Relaxed structures from a DFT study of a neutral In atom on Si's site in Cl-covered Si(001)-2×1

They can include metastable forms and reference structures, such as a clean host or a free molecule. Learned potentials proposed many of the starting structures, and made any amorphous part.

A slab (Cl16H32InSi223, net moment 1 μB), relaxed in r2SCAN+rVV10 with the first 64 atoms held:
272
Lattice="15.3748 0 0 0 15.3748 0 0 0 32.5" pbc="T T F"
H 1.133 1.922 6
H 2.711 1.922 6
H 4.977 1.922 6
H 6.554 1.922 6
H 8.82 1.922 6
H 10.398 1.922 6
H 12.664 1.922 6
H 14.242 1.922 6
H 1.133 5.766 6
H 2.711 5.766 6
H 4.977 5.766 6
H 6.554 5.766 6
H 8.82 5.766 6
H 10.398 5.766 6
H 12.664 5.766 6
H 14.242 5.766 6
H 1.133 9.609 6
H 2.711 9.609 6
H 4.977 9.609 6
H 6.554 9.609 6
H 8.82 9.609 6
H 10.398 9.609 6
H 12.664 9.609 6
H 14.242 9.609 6
H 1.133 13.453 6
H 2.711 13.453 6
H 4.977 13.453 6
H 6.554 13.453 6
H 8.82 13.453 6
H 10.398 13.453 6
H 12.664 13.453 6
H 14.242 13.453 6
Si 0 1.922 6.968
Si 3.844 1.922 6.968
Si 7.687 1.922 6.968
Si 11.531 1.922 6.968
Si 0 5.766 6.968
Si 3.844 5.766 6.968
Si 7.687 5.766 6.968
Si 11.531 5.766 6.968
Si 0 9.609 6.968
Si 3.844 9.609 6.968
Si 7.687 9.609 6.968
Si 11.531 9.609 6.968
Si 0 13.453 6.968
Si 3.844 13.453 6.968
Si 7.687 13.453 6.968
Si 11.531 13.453 6.968
Si 0 0 8.327
Si 3.844 0 8.327
Si 7.687 0 8.327
Si 11.531 0 8.327
Si 0 3.844 8.327
Si 3.844 3.844 8.327
Si 7.687 3.844 8.327
Si 11.531 3.844 8.327
Si 0 7.687 8.327
Si 3.844 7.687 8.327
Si 7.687 7.687 8.327
Si 11.531 7.687 8.327
Si 0 11.531 8.327
Si 3.844 11.531 8.327
Si 7.687 11.531 8.327
Si 11.531 11.531 8.327
Si 1.922 0.002 9.68
Si 5.766 0 9.688
Si 9.609 0 9.681
Si 13.453 0 9.688
Si 1.922 3.844 9.681
Si 5.766 3.844 9.688
Si 9.609 3.844 9.682
Si 13.453 3.844 9.688
Si 1.922 7.688 9.681
Si 5.765 7.687 9.688
Si 9.609 7.687 9.682
Si 13.453 7.688 9.688
Si 1.922 11.529 9.68
Si 5.765 11.531 9.688
Si 9.609 11.531 9.681
Si 13.453 11.531 9.688
Si 1.922 1.922 11.037
Si 5.765 1.922 11.049
Si 9.609 1.922 11.038
Si 13.454 1.922 11.049
Si 1.922 5.766 11.036
Si 5.765 5.765 11.049
Si 9.609 5.766 11.038
Si 13.454 5.766 11.049
Si 1.922 9.609 11.037
Si 5.764 9.609 11.049
Si 9.609 9.61 11.038
Si 13.454 9.61 11.049
Si 1.922 13.453 11.03
Si 5.764 13.453 11.048
Si 9.609 13.453 11.036
Si 13.454 13.453 11.048
Si 0.008 1.922 12.403
Si 3.837 1.922 12.403
Si 7.694 1.921 12.402
Si 11.525 1.922 12.402
Si 0.008 5.765 12.401
Si 3.836 5.766 12.401
Si 7.694 5.765 12.401
Si 11.525 5.766 12.401
Si 0.007 9.609 12.403
Si 3.836 9.61 12.403
Si 7.693 9.609 12.402
Si 11.525 9.61 12.402
Si 0.011 13.452 12.397
Si 3.832 13.453 12.397
Si 7.695 13.453 12.4
Si 11.524 13.453 12.4
Si 11.522 -0.001 13.761
Si 0.013 3.845 13.761
Si 3.831 3.846 13.761
Si 7.696 3.843 13.761
Si 11.523 3.844 13.761
Si 0.013 7.686 13.761
Si 3.831 7.687 13.761
Si 7.696 7.687 13.761
Si 11.522 7.688 13.761
Si 0.016 11.534 13.758
Si 3.827 11.535 13.757
Si 7.696 11.532 13.761
Si 11.522 11.533 13.761
Si 0.017 15.371 13.757
Si 3.827 15.372 13.758
Si 7.697 15.373 13.761
Si 1.922 0.001 15.148
Si 9.61 0 15.141
Si 1.922 3.846 15.146
Si 5.763 3.845 15.097
Si 9.61 3.844 15.139
Si 13.456 3.844 15.097
Si 1.922 7.686 15.146
Si 5.763 7.687 15.097
Si 9.609 7.687 15.139
Si 13.455 7.686 15.097
Si 1.922 11.53 15.148
Si 5.759 11.54 15.091
Si 9.609 11.531 15.141
Si 13.458 11.538 15.092
Si 5.76 15.368 15.091
Si 13.46 15.366 15.09
Si 5.752 1.915 16.435
Si 13.468 1.912 16.433
Si 5.751 9.619 16.434
Si 13.466 9.616 16.436
Si 1.922 1.926 16.517
Si 9.61 1.923 16.51
Si 1.922 5.766 16.518
Si 5.763 5.766 16.451
Si 9.609 5.766 16.509
Si 13.456 5.765 16.451
Si 1.922 9.606 16.517
Si 9.609 9.608 16.511
Si 1.922 13.453 16.515
Si 5.763 13.454 16.454
Si 9.609 13.453 16.513
Si 13.455 13.453 16.454
Si 3.878 1.926 17.844
Si 7.64 1.913 17.817
Si 11.582 1.909 17.814
Si 15.342 1.925 17.844
Si 3.877 5.766 17.848
Si 7.655 5.767 17.835
Si 11.563 5.764 17.835
Si 15.342 5.766 17.848
Si 3.877 9.607 17.844
Si 7.638 9.622 17.815
Si 11.578 9.618 17.818
Si 15.341 9.606 17.845
Si 3.875 13.454 17.847
Si 7.657 13.455 17.843
Si 11.562 13.452 17.843
Si 15.344 13.453 17.847
Si 3.89 0.004 19.204
Si 7.64 0.008 19.203
Si 11.58 0.005 19.203
Si 15.329 0.003 19.204
Si 3.899 3.846 19.211
Si 7.621 3.832 19.183
Si 11.6 3.826 19.179
Si 15.321 3.846 19.211
Si 3.898 7.686 19.211
Si 7.618 7.705 19.18
Si 11.598 7.698 19.184
Si 15.32 7.686 19.211
Si 3.89 11.529 19.204
Si 7.639 11.527 19.203
Si 11.579 11.524 19.203
Si 15.328 11.528 19.204
Si 9.613 3.73 20.355
Si 9.606 7.806 20.356
Si 1.922 0.003 20.468
Si 9.61 -0.001 20.462
Si 1.922 3.842 20.462
Si 1.922 7.69 20.462
Si 1.922 11.529 20.469
Si 9.609 11.534 20.462
Si 5.766 0.006 20.656
Si 13.453 0.005 20.656
Si 5.773 3.854 20.674
Si 13.446 3.853 20.674
Si 5.772 7.68 20.674
Si 13.446 7.678 20.675
Si 5.766 11.527 20.656
Si 13.453 11.526 20.656
Si 1.922 1.924 21.796
Si 9.61 1.92 21.813
Si 1.922 5.766 21.78
Si 1.922 9.608 21.796
Si 9.609 9.614 21.814
Si 1.922 13.453 21.794
Si 9.609 13.454 21.789
In 9.61 5.765 21.898
Si 5.765 13.454 22.041
Si 13.454 13.453 22.041
Si 5.774 1.926 22.055
Si 13.446 1.925 22.055
Si 5.751 5.767 22.096
Si 13.468 5.765 22.097
Si 5.773 9.607 22.056
Si 13.445 9.606 22.056
Si 0.096 1.925 23.286
Si 3.749 1.925 23.286
Si 7.79 1.947 23.304
Si 11.43 1.945 23.305
Si 0.125 5.766 23.274
Si 3.719 5.766 23.274
Si 0.095 9.607 23.286
Si 3.748 9.608 23.286
Si 7.788 9.589 23.306
Si 11.429 9.587 23.305
Si 0.097 13.453 23.284
Si 3.747 13.454 23.284
Si 7.785 13.455 23.274
Si 11.434 13.453 23.274
Si 7.628 5.771 23.505
Si 11.591 5.765 23.505
Si 0.714 0.002 24.497
Si 3.131 0.002 24.497
Si 8.401 0.002 24.492
Si 10.819 0 24.493
Si 0.716 3.845 24.5
Si 3.129 3.845 24.5
Si 0.715 7.687 24.5
Si 3.128 7.687 24.5
Si 0.713 11.53 24.497
Si 3.13 11.531 24.497
Si 8.4 11.534 24.493
Si 10.818 11.532 24.493
Si 8.389 3.847 24.594
Si 10.831 3.844 24.596
Si 8.388 7.69 24.598
Si 10.83 7.687 24.596
Cl 0.008 0.001 26.43
Cl 3.837 0.001 26.43
Cl 3.858 3.853 26.424
Cl 15.361 3.854 26.424
Cl 3.857 7.678 26.424
Cl 15.361 7.678 26.424
Cl 0.007 11.531 26.43
Cl 3.837 11.531 26.43
Cl 7.692 11.574 26.424
Cl 11.526 11.572 26.424
Cl 7.692 15.338 26.423
Cl 11.527 15.336 26.423
Cl 7.749 3.668 26.548
Cl 11.47 7.869 26.549
Cl 11.468 3.663 26.55
Cl 7.75 7.873 26.552

A slab (Cl16H32InSi223, net moment 1 μB), relaxed in r2SCAN+rVV10 with the first 64 atoms held:
272
Lattice="15.3748 0 0 0 15.3748 0 0 0 32.5" pbc="T T F"
H 1.133 1.922 6
H 2.711 1.922 6
H 4.977 1.922 6
H 6.554 1.922 6
H 8.82 1.922 6
H 10.398 1.922 6
H 12.664 1.922 6
H 14.242 1.922 6
H 1.133 5.766 6
H 2.711 5.766 6
H 4.977 5.766 6
H 6.554 5.766 6
H 8.82 5.766 6
H 10.398 5.766 6
H 12.664 5.766 6
H 14.242 5.766 6
H 1.133 9.609 6
H 2.711 9.609 6
H 4.977 9.609 6
H 6.554 9.609 6
H 8.82 9.609 6
H 10.398 9.609 6
H 12.664 9.609 6
H 14.242 9.609 6
H 1.133 13.453 6
H 2.711 13.453 6
H 4.977 13.453 6
H 6.554 13.453 6
H 8.82 13.453 6
H 10.398 13.453 6
H 12.664 13.453 6
H 14.242 13.453 6
Si 0 1.922 6.968
Si 3.844 1.922 6.968
Si 7.687 1.922 6.968
Si 11.531 1.922 6.968
Si 0 5.766 6.968
Si 3.844 5.766 6.968
Si 7.687 5.766 6.968
Si 11.531 5.766 6.968
Si 0 9.609 6.968
Si 3.844 9.609 6.968
Si 7.687 9.609 6.968
Si 11.531 9.609 6.968
Si 0 13.453 6.968
Si 3.844 13.453 6.968
Si 7.687 13.453 6.968
Si 11.531 13.453 6.968
Si 0 0 8.327
Si 3.844 0 8.327
Si 7.687 0 8.327
Si 11.531 0 8.327
Si 0 3.844 8.327
Si 3.844 3.844 8.327
Si 7.687 3.844 8.327
Si 11.531 3.844 8.327
Si 0 7.687 8.327
Si 3.844 7.687 8.327
Si 7.687 7.687 8.327
Si 11.531 7.687 8.327
Si 0 11.531 8.327
Si 3.844 11.531 8.327
Si 7.687 11.531 8.327
Si 11.531 11.531 8.327
Si 1.923 0 9.682
Si 5.766 0 9.687
Si 9.609 0 9.682
Si 13.453 0 9.68
Si 1.922 3.843 9.682
Si 5.766 3.843 9.688
Si 9.609 3.843 9.682
Si 13.453 3.843 9.687
Si 1.922 7.687 9.682
Si 5.766 7.687 9.688
Si 9.609 7.687 9.682
Si 13.453 7.687 9.686
Si 1.922 11.532 9.682
Si 5.766 11.531 9.688
Si 9.609 11.532 9.682
Si 13.453 11.532 9.687
Si 1.923 1.921 11.039
Si 5.766 1.92 11.048
Si 9.608 1.921 11.039
Si 13.453 1.916 11.042
Si 1.922 5.765 11.038
Si 5.766 5.765 11.049
Si 9.609 5.765 11.038
Si 13.453 5.765 11.046
Si 1.922 9.61 11.038
Si 5.766 9.61 11.049
Si 9.609 9.61 11.038
Si 13.453 9.61 11.046
Si 1.923 13.454 11.039
Si 5.766 13.454 11.048
Si 9.608 13.454 11.039
Si 13.453 13.459 11.042
Si 0.003 1.915 12.397
Si 3.839 1.921 12.404
Si 7.692 1.92 12.404
Si 11.529 1.915 12.397
Si 0.005 5.764 12.4
Si 3.838 5.766 12.403
Si 7.693 5.765 12.403
Si 11.526 5.765 12.4
Si 0.005 9.61 12.4
Si 3.838 9.61 12.403
Si 7.693 9.609 12.403
Si 11.526 9.611 12.4
Si 0.002 13.46 12.397
Si 3.839 13.455 12.404
Si 7.692 13.454 12.404
Si 11.528 13.46 12.397
Si 11.53 3.835 13.75
Si 0.011 0 13.766
Si 3.836 0.001 13.768
Si 7.696 0 13.768
Si 11.521 0 13.766
Si 0.001 3.836 13.751
Si 3.835 3.843 13.762
Si 7.696 3.842 13.762
Si 0.007 7.687 13.759
Si 3.833 7.688 13.762
Si 7.698 7.687 13.762
Si 11.524 7.688 13.759
Si 0.001 11.54 13.75
Si 3.835 11.533 13.762
Si 7.696 11.531 13.762
Si 11.53 11.539 13.751
Si 1.924 0.001 15.15
Si 5.766 0 15.112
Si 9.607 -0.001 15.15
Si 13.453 0 15.106
Si 1.911 3.832 15.124
Si 5.766 3.847 15.106
Si 9.622 3.83 15.123
Si 13.453 3.843 15.101
Si 1.918 7.688 15.137
Si 5.766 7.688 15.1
Si 9.613 7.687 15.137
Si 13.453 7.688 15.102
Si 1.91 11.545 15.123
Si 5.766 11.528 15.106
Si 9.62 11.543 15.124
Si 13.453 11.533 15.101
Si 1.925 1.926 16.514
Si 5.766 1.926 16.462
Si 9.607 1.924 16.514
Si 13.453 1.923 16.456
Si 1.906 5.749 16.484
Si 9.628 5.746 16.482
Si 5.766 5.771 16.459
Si 13.453 5.765 16.454
Si 1.904 9.629 16.483
Si 5.765 9.604 16.459
Si 9.625 9.626 16.485
Si 13.452 9.61 16.454
Si 5.766 13.449 16.463
Si 9.606 13.449 16.515
Si 1.925 13.451 16.514
Si 13.453 13.452 16.456
Si 11.56 1.924 17.844
Si 15.347 1.927 17.843
Si 3.844 5.76 17.81
Si 7.69 5.755 17.807
Si 11.562 5.767 17.841
Si 15.345 5.77 17.841
Si 3.841 9.62 17.808
Si 7.687 9.615 17.811
Si 11.561 9.606 17.842
Si 15.344 9.608 17.841
Si 11.559 13.449 17.844
Si 15.346 13.451 17.844
Si 3.876 1.931 17.855
Si 7.655 1.928 17.854
Si 3.876 13.447 17.855
Si 7.655 13.444 17.855
Si 3.768 7.692 19.12
Si 7.764 7.682 19.12
Si 3.889 0.002 19.212
Si 7.643 -0.001 19.212
Si 11.571 -0.001 19.199
Si 15.335 0.002 19.199
Si 11.576 3.847 19.204
Si 15.332 3.85 19.203
Si 3.887 3.863 19.213
Si 7.646 3.859 19.212
Si 11.594 7.686 19.212
Si 15.311 7.689 19.212
Si 3.886 11.516 19.213
Si 7.644 11.512 19.213
Si 11.574 11.526 19.204
Si 15.33 11.528 19.204
Si 1.921 0.003 20.478
Si 9.612 3.847 20.478
Si 1.92 3.852 20.477
Si 1.89 7.691 20.469
Si 9.641 7.685 20.47
Si 1.919 11.528 20.478
Si 9.611 11.524 20.478
Si 9.611 15.373 20.478
Si 13.453 0.001 20.637
Si 5.766 0 20.663
Si 13.454 3.847 20.651
Si 5.767 3.855 20.667
In 5.766 7.69 20.667
Si 13.453 7.688 20.652
Si 5.765 11.521 20.669
Si 13.452 11.528 20.651
Si 1.92 1.929 21.802
Si 9.614 1.924 21.803
Si 1.93 5.771 21.81
Si 9.603 5.764 21.813
Si 1.928 9.611 21.813
Si 9.6 9.606 21.812
Si 9.612 13.447 21.803
Si 1.918 13.452 21.803
Si 13.455 1.917 22.031
Si 13.454 5.768 22.047
Si 13.452 9.608 22.047
Si 13.453 13.459 22.031
Si 5.768 1.924 22.065
Si 5.765 13.452 22.065
Si 5.771 5.634 22.237
Si 5.762 9.74 22.238
Si 0.086 1.92 23.283
Si 3.739 1.934 23.299
Si 7.795 1.931 23.3
Si 11.448 1.917 23.283
Si 0.095 5.765 23.294
Si 11.439 5.763 23.295
Si 0.092 9.614 23.295
Si 11.436 9.611 23.294
Si 3.737 13.446 23.3
Si 7.793 13.442 23.3
Si 0.084 13.459 23.284
Si 11.446 13.457 23.283
Si 3.719 5.742 23.355
Si 7.816 5.735 23.362
Si 3.715 9.643 23.36
Si 7.812 9.635 23.359
Si 0.704 0.002 24.5
Si 3.121 0.003 24.502
Si 10.828 -0.001 24.501
Si 0.669 3.834 24.52
Si 10.868 3.831 24.52
Si 0.699 7.689 24.516
Si 3.115 7.691 24.548
Si 10.832 7.687 24.518
Si 0.664 11.545 24.521
Si 10.863 11.543 24.52
Si 8.411 15.373 24.502
Si 3.075 3.821 24.556
Si 8.462 3.815 24.561
Si 8.416 7.686 24.552
Si 3.069 11.561 24.56
Si 8.458 11.555 24.559
Cl 0.001 0.003 26.435
Cl 3.827 0.004 26.436
Cl 7.705 -0.001 26.436
Cl 11.531 -0.001 26.435
Cl 11.605 3.83 26.441
Cl 15.309 3.835 26.442
Cl 11.556 7.687 26.445
Cl 15.355 7.688 26.446
Cl 11.599 11.542 26.441
Cl 15.301 11.545 26.442
Cl 3.782 3.805 26.489
Cl 7.758 3.799 26.494
Cl 3.806 7.689 26.486
Cl 7.724 7.686 26.492
Cl 3.775 11.579 26.493
Cl 7.753 11.571 26.492

A slab (Cl16H32InSi223, net moment 1 μB), relaxed in r2SCAN+rVV10 with the first 64 atoms held:
272
Lattice="15.3748 0 0 0 15.3748 0 0 0 32.5" pbc="T T F"
H 1.133 1.922 6
H 2.711 1.922 6
H 4.977 1.922 6
H 6.554 1.922 6
H 8.82 1.922 6
H 10.398 1.922 6
H 12.664 1.922 6
H 14.242 1.922 6
H 1.133 5.766 6
H 2.711 5.766 6
H 4.977 5.766 6
H 6.554 5.766 6
H 8.82 5.766 6
H 10.398 5.766 6
H 12.664 5.766 6
H 14.242 5.766 6
H 1.133 9.609 6
H 2.711 9.609 6
H 4.977 9.609 6
H 6.554 9.609 6
H 8.82 9.609 6
H 10.398 9.609 6
H 12.664 9.609 6
H 14.242 9.609 6
H 1.133 13.453 6
H 2.711 13.453 6
H 4.977 13.453 6
H 6.554 13.453 6
H 8.82 13.453 6
H 10.398 13.453 6
H 12.664 13.453 6
H 14.242 13.453 6
Si 0 1.922 6.968
Si 3.844 1.922 6.968
Si 7.687 1.922 6.968
Si 11.531 1.922 6.968
Si 0 5.766 6.968
Si 3.844 5.766 6.968
Si 7.687 5.766 6.968
Si 11.531 5.766 6.968
Si 0 9.609 6.968
Si 3.844 9.609 6.968
Si 7.687 9.609 6.968
Si 11.531 9.609 6.968
Si 0 13.453 6.968
Si 3.844 13.453 6.968
Si 7.687 13.453 6.968
Si 11.531 13.453 6.968
Si 0 0 8.327
Si 3.844 0 8.327
Si 7.687 0 8.327
Si 11.531 0 8.327
Si 0 3.844 8.327
Si 3.844 3.844 8.327
Si 7.687 3.844 8.327
Si 11.531 3.844 8.327
Si 0 7.687 8.327
Si 3.844 7.687 8.327
Si 7.687 7.687 8.327
Si 11.531 7.687 8.327
Si 0 11.531 8.327
Si 3.844 11.531 8.327
Si 7.687 11.531 8.327
Si 11.531 11.531 8.327
Si 1.922 0 9.676
Si 5.766 0 9.688
Si 9.609 0 9.681
Si 13.452 0 9.688
Si 1.922 3.844 9.681
Si 5.765 3.844 9.688
Si 9.609 3.844 9.682
Si 13.453 3.844 9.688
Si 1.922 7.687 9.681
Si 5.766 7.687 9.688
Si 9.609 7.687 9.682
Si 13.453 7.688 9.688
Si 1.922 11.531 9.681
Si 5.766 11.531 9.688
Si 9.609 11.531 9.682
Si 13.453 11.531 9.688
Si 1.921 1.919 11.031
Si 5.767 1.921 11.049
Si 9.609 1.921 11.037
Si 13.451 1.922 11.049
Si 1.922 5.766 11.037
Si 5.766 5.765 11.049
Si 9.609 5.766 11.039
Si 13.452 5.766 11.05
Si 1.922 9.608 11.037
Si 5.766 9.609 11.05
Si 9.609 9.609 11.039
Si 13.452 9.61 11.05
Si 1.922 13.456 11.031
Si 5.767 13.453 11.049
Si 9.609 13.453 11.037
Si 13.452 13.453 11.049
Si 0.008 1.918 12.397
Si 3.834 1.918 12.396
Si 7.695 1.922 12.404
Si 11.522 1.923 12.404
Si 0.007 5.766 12.402
Si 3.836 5.766 12.402
Si 7.694 5.765 12.404
Si 11.524 5.767 12.405
Si 0.007 9.609 12.402
Si 3.837 9.609 12.403
Si 7.694 9.608 12.405
Si 11.525 9.609 12.404
Si 0.01 13.457 12.396
Si 3.835 13.457 12.397
Si 7.696 13.452 12.404
Si 11.523 13.453 12.404
Si 0.011 0 13.761
Si 3.833 0 13.761
Si 7.698 -0.001 13.763
Si 11.52 0.001 13.763
Si 0.017 3.839 13.753
Si 3.825 3.838 13.752
Si 7.699 3.844 13.764
Si 11.519 3.845 13.764
Si 0.011 7.687 13.763
Si 3.833 7.687 13.763
Si 7.697 7.686 13.765
Si 11.521 7.688 13.765
Si 0.019 11.537 13.751
Si 3.827 11.536 13.753
Si 7.699 11.53 13.764
Si 11.52 11.531 13.764
Si 1.922 0 15.142
Si 5.765 -0.001 15.1
Si 9.609 0 15.145
Si 13.453 0.001 15.1
Si 1.921 3.841 15.142
Si 5.755 3.832 15.085
Si 13.46 3.835 15.087
Si 1.922 7.687 15.146
Si 5.765 7.686 15.104
Si 9.609 7.687 15.147
Si 13.453 7.688 15.104
Si 1.923 11.533 15.142
Si 5.758 11.54 15.087
Si 13.464 11.543 15.084
Si 9.608 3.851 15.152
Si 9.61 11.524 15.151
Si 5.762 1.92 16.449
Si 13.454 1.922 16.45
Si 5.75 5.747 16.434
Si 13.465 5.751 16.436
Si 5.753 9.624 16.436
Si 13.469 9.629 16.432
Si 5.763 13.452 16.45
Si 13.456 13.454 16.449
Si 1.921 1.92 16.511
Si 9.609 1.924 16.513
Si 1.92 5.763 16.512
Si 9.608 5.775 16.526
Si 1.923 9.611 16.512
Si 9.61 9.6 16.525
Si 1.922 13.454 16.511
Si 9.609 13.451 16.513
Si 3.874 1.92 17.842
Si 7.653 1.922 17.839
Si 11.563 1.925 17.841
Si 15.343 1.921 17.842
Si 3.873 5.763 17.843
Si 7.63 5.755 17.828
Si 11.582 5.761 17.832
Si 15.343 5.765 17.843
Si 3.875 9.609 17.843
Si 7.636 9.614 17.831
Si 11.589 9.62 17.825
Si 15.345 9.611 17.842
Si 7.654 13.45 17.84
Si 3.875 13.453 17.841
Si 11.565 13.452 17.839
Si 15.344 13.454 17.841
Si 7.477 7.682 19.138
Si 11.739 7.695 19.137
Si 3.89 -0.001 19.204
Si 7.639 -0.001 19.198
Si 11.579 0 19.198
Si 15.328 0 19.204
Si 3.887 3.841 19.201
Si 7.636 3.841 19.204
Si 11.578 3.845 19.206
Si 15.329 3.842 19.201
Si 3.865 7.686 19.205
Si 15.352 7.688 19.205
Si 3.888 11.532 19.201
Si 7.639 11.53 19.205
Si 11.582 11.533 19.203
Si 15.331 11.533 19.201
Si 1.921 0 20.468
Si 9.609 -0.001 20.455
Si 1.92 3.842 20.467
Si 9.606 3.795 20.468
Si 1.921 7.687 20.467
In 9.61 7.683 20.465
Si 1.923 11.532 20.467
Si 9.612 11.577 20.464
Si 5.767 -0.001 20.655
Si 13.45 0 20.655
Si 5.761 3.839 20.653
Si 13.454 3.841 20.653
Si 5.711 7.684 20.662
Si 13.506 7.688 20.661
Si 5.763 11.533 20.653
Si 13.457 11.535 20.653
Si 1.921 1.921 21.796
Si 9.607 1.89 21.802
Si 1.919 5.764 21.793
Si 1.923 9.609 21.793
Si 1.922 13.453 21.796
Si 9.61 13.481 21.801
Si 9.6 5.596 21.903
Si 9.615 9.778 21.9
Si 5.767 1.92 22.05
Si 13.449 1.921 22.049
Si 5.765 9.616 22.05
Si 5.768 13.452 22.049
Si 13.451 13.453 22.049
Si 5.762 5.755 22.052
Si 13.451 5.757 22.05
Si 13.456 9.618 22.051
Si 0.095 1.921 23.286
Si 3.746 1.921 23.286
Si 7.786 1.923 23.292
Si 11.43 1.925 23.291
Si 7.757 5.726 23.338
Si 11.452 5.73 23.331
Si 0.097 5.762 23.285
Si 3.741 5.761 23.285
Si 0.101 9.613 23.285
Si 3.745 9.612 23.285
Si 7.765 9.64 23.328
Si 11.459 9.644 23.334
Si 7.788 13.446 23.29
Si 11.432 13.448 23.291
Si 0.097 13.453 23.286
Si 3.747 13.453 23.286
Si 0.713 -0.001 24.5
Si 3.129 -0.001 24.5
Si 10.819 -0.001 24.502
Si 0.712 3.842 24.502
Si 3.127 3.841 24.502
Si 0.712 7.687 24.496
Si 3.13 7.687 24.496
Si 8.4 7.685 24.487
Si 10.817 7.686 24.487
Si 0.715 11.532 24.502
Si 3.13 11.532 24.502
Si 8.399 15.371 24.502
Si 8.393 3.823 24.563
Si 10.822 3.826 24.559
Si 8.396 11.545 24.556
Si 10.825 11.547 24.559
Cl 0.005 -0.001 26.433
Cl 3.838 0 26.433
Cl 11.523 0 26.436
Cl -0.001 3.842 26.433
Cl 3.84 3.843 26.433
Cl 0.001 7.687 26.428
Cl 3.841 7.687 26.428
Cl 7.723 7.689 26.434
Cl 11.496 7.686 26.434
Cl 0.002 11.531 26.433
Cl 3.843 11.531 26.433
Cl 7.694 15.367 26.436
Cl 7.702 3.738 26.501
Cl 11.518 3.746 26.495
Cl 7.7 11.622 26.493
Cl 11.516 11.629 26.497
